Relaxed structures: Fm-3m LuN(100) on P3221 SiO2(01-11)

3 cells of LuN(100) on 1 of SiO2(01-11), with [001] along [2-1-10]; the film is strained by +3.4% and −3.3% in the plane and +0.3% along its normal. The learned potential PET-MAD placed the film on the substrate, for up to three pairs of terminations. DFT then relaxed up to 6 Å on each side of the interface, with the rest of the substrate held and the rest of the film rigid, and the same atoms of each slab alone.

The interface (30 Lu, 30 N, 36 O and 18 Si atoms), relaxed in r2SCAN+rVV10:
114
Lattice="4.874 0 0 2.437 6.8404 0 0 0 56" pbc="T T F"
O 3.545 5.478 7.018
O 1.808 3.472 7.817
Si 2.731 4.816 8.132
O 4.761 1.616 8.282
Si 1.31 2.265 8.702
O 2.303 0.99 8.831
O 6.52 5.864 8.921
Si 3.807 0.562 8.987
O 3.58 4.306 9.49
O 1.1 2.708 10.263
O 4.152 0.84 10.933
Si 3.594 4.703 11.021
O 4.586 5.973 11.305
Si 5.047 2.236 11.455
O 2.179 5.136 11.656
O 4.017 3.386 11.884
Si 6.034 6.329 11.875
O 1.107 1.922 12.71
O 5.981 6.646 13.451
Si 1.132 2.183 14.306
O 4.112 5.115 14.454
O 2.092 3.445 14.626
Si 5.047 6.402 14.741
O 4.529 2.519 14.856
O 1.675 0.849 15.029
Si 3.569 3.78 15.177
O 5.981 6.158 16.032
O 3.544 4.042 16.773
Si 6.006 6.419 17.628
O 1.675 2.51 17.776
O 4.529 0.84 17.948
Si 2.61 3.797 18.063
O 4.529 6.755 18.178
O 6.549 5.085 18.35
Si 1.132 1.176 18.499
O 3.544 3.553 19.354
O 1.107 1.437 20.094
Si 3.782 4.04 20.875
O 4.823 5.289 20.946
Si 5.246 1.447 21.534
O 2.376 4.444 21.52
O 4.343 2.769 21.676
O 4.288 0.153 21.76
Si 6.112 5.502 21.922
O 1.521 1.571 22.684
O 5.621 5.089 23.402
Si 1.278 1.359 24.27
O 3.786 6.621 24.51
O 4.656 1.842 24.61
Si 4.958 5.539 24.807
O 2.211 2.268 25.3
O 4.138 4.247 25.508
Si 3.789 2.628 25.707
O 6.014 6.178 25.767
N 3.99 2.299 27.378
Lu 6.472 6.731 27.698
Lu 1.556 2.279 27.773
N 1.464 0.018 27.949
Lu 4 4.664 27.852
N 1.624 4.482 28.002
N 1.562 2.27 30.139
Lu 1.567 0.015 30.169
N 3.971 0.035 30.195
Lu 3.993 2.268 30.25
N 4.016 4.527 30.169
Lu 6.434 4.564 30.177
Lu 1.559 2.279 32.539
N 3.996 2.279 32.539
Lu 3.996 4.559 32.539
N 6.433 4.559 32.539
N 3.996 6.839 32.539
Lu 6.433 6.839 32.539
N 1.559 2.279 34.905
Lu 3.996 2.279 34.905
N 3.996 4.559 34.905
Lu 6.433 4.559 34.905
Lu 3.996 6.839 34.905
N 6.433 6.839 34.905
Lu 1.559 2.279 37.27
N 3.996 2.279 37.27
Lu 3.996 4.559 37.27
N 6.433 4.559 37.27
N 3.996 6.839 37.27
Lu 6.433 6.839 37.27
N 1.559 2.279 39.635
Lu 3.996 2.279 39.635
N 3.996 4.559 39.635
Lu 6.433 4.559 39.635
Lu 3.996 6.839 39.635
N 6.433 6.839 39.635
Lu 1.559 2.279 42
N 3.996 2.279 42
Lu 3.996 4.559 42
N 6.433 4.559 42
N 3.996 6.839 42
Lu 6.433 6.839 42
N 1.559 2.279 44.366
Lu 3.996 2.279 44.366
N 3.996 4.559 44.366
Lu 6.433 4.559 44.366
Lu 3.996 6.839 44.366
N 6.433 6.839 44.366
N 1.556 0 46.726
Lu 1.563 2.277 46.708
N 3.993 2.28 46.726
Lu 4 4.557 46.708
N 6.43 4.56 46.726
Lu 6.437 6.838 46.708
N 3.997 -0.001 49.009
N 1.56 2.28 49.009
Lu 3.995 2.278 49.011
N 3.997 4.56 49.009
Lu 6.432 4.559 49.011
Lu 3.995 6.839 49.011

The strained slab of Fm-3m LuN(100) alone (30 Lu and 30 N atoms), relaxed in r2SCAN+rVV10:
60
Lattice="4.874 0 0 2.437 6.8404 0 0 0 34.56" pbc="T T F"
N 1.556 0 6.741
Lu 3.992 0 6.715
Lu 1.555 2.28 6.715
N 3.993 2.281 6.741
Lu 3.992 4.561 6.715
N 6.43 4.561 6.741
Lu 1.555 0 9.014
N 3.993 0 9
N 1.556 2.28 9
Lu 3.992 2.28 9.014
N 3.993 4.561 9
Lu 6.429 4.561 9.014
N 1.555 0 11.367
Lu 3.992 0 11.367
Lu 1.555 2.28 11.367
N 3.992 2.28 11.367
Lu 3.992 4.561 11.367
N 6.429 4.561 11.367
Lu 1.555 0 13.732
N 3.992 0 13.732
N 1.555 2.28 13.732
Lu 3.992 2.28 13.732
N 3.992 4.561 13.732
Lu 6.429 4.561 13.732
N 1.555 0 16.097
Lu 3.992 0 16.097
Lu 1.555 2.28 16.097
N 3.992 2.28 16.097
Lu 3.992 4.561 16.097
N 6.429 4.561 16.097
Lu 1.555 0 18.463
N 3.992 0 18.463
N 1.555 2.28 18.463
Lu 3.992 2.28 18.463
N 3.992 4.561 18.463
Lu 6.429 4.561 18.463
N 1.555 0 20.828
Lu 3.992 0 20.828
Lu 1.555 2.28 20.828
N 3.992 2.28 20.828
Lu 3.992 4.561 20.828
N 6.429 4.561 20.828
Lu 1.555 0 23.193
N 3.992 0 23.193
N 1.555 2.28 23.193
Lu 3.992 2.28 23.193
N 3.992 4.561 23.193
Lu 6.429 4.561 23.193
Lu 1.559 2.279 25.535
Lu 3.996 4.559 25.535
Lu 6.433 6.84 25.535
N 1.552 0.002 25.554
N 3.989 2.282 25.554
N 6.426 4.562 25.554
Lu 1.554 0 27.839
N 3.993 0.001 27.836
N 1.556 2.281 27.836
Lu 3.991 2.28 27.839
N 3.993 4.562 27.836
Lu 6.428 4.561 27.839
